AgScS2O8 (C2/m)

This crystal was built from AgInSe2O8 (C2/m; itself a constructed crystal) by replacing Se by S, then replacing In by Sc.

How was it computed?
VASP relaxed the cell in r2SCAN, with PBE PAW potentials (O, S, Sc_sv, Ag), a 520 eV cutoff, Gaussian smearing of 0.02 eV. That geometry also served for the hybrid HSE06 (VASP). A copy was also relaxed with PBEsol (GPAW).

Computing times, on virtual CPUs of a shared Intel Xeon server
Method | k-points | One run
r2SCAN (VASP) | 6×6×4 | not given
PBEsol (GPAW) | 6×6×4 | 3.2 min on 6 CPUs
r2SCAN0 (VASP) | 3×3×2 | not given
HSE06 (VASP) | 3×3×2 | not given
One run is the wall time to compute the 12-atom cell from scratch, at fixed geometry with those k-points, plus any analysis of its bands, orbitals and charges, which differs between methods.

The formation energy's elemental references include the S8 molecule. Optical values are for the mean permittivity over polarisations, from direct transitions, broadened by 0.1 eV or more, and lack excitons, local fields and phonons. They have a k-mesh of their own (8×8×6), which can leave them a few per cent off. The onset of absorption is not the band gap. In tests on known crystals, it was typically 23% too low in PBEsol and 8% too low in r2SCAN.

Where are the atoms?
Monoclinic, C2/m (No. 12), with a = 8.397 Å, b = 5.347 Å, c = 7.310 Å, β = 92.8°
O 4i (0.231, 0, 0.419), 4i (0.269, 0, 0.092), 8j (0.449, 0.225, 0.298)
S 4i (0.346, 0, 0.272)
Ag 2a (0, 0, 0)
Sc 2c (0, 0, 1/2)

What does the calculation predict?
Property | Method and value
Band gap (eV) | r2SCAN gives 3.54, HSE06 gives 5.19, PBEsol gives 3.18
Formation energy (eV/atom) | r2SCAN gives −1.910, PBEsol gives −1.776
Volume per atom (Å³) | r2SCAN gives 13.66, PBEsol gives 14.23
Onset of strong absorption (10 per μm), in eV | r2SCAN gives 5.45, PBEsol gives 4.89

In r2SCAN the gap is direct; the valence edge is mainly Ag d and O p; the conduction edge is mainly Sc d. The hybrid r2SCAN0 in the program VASP disagrees on the onset of strong absorption (10 per μm), giving 7.54 eV. The machine-learned potential MACE-MPA-0 disagrees on the volume per atom, giving 15.30 Å³.

What is known of its stability?
At 0 K, the machine-learned potential MACE-MPA-0 finds it unstable against strain.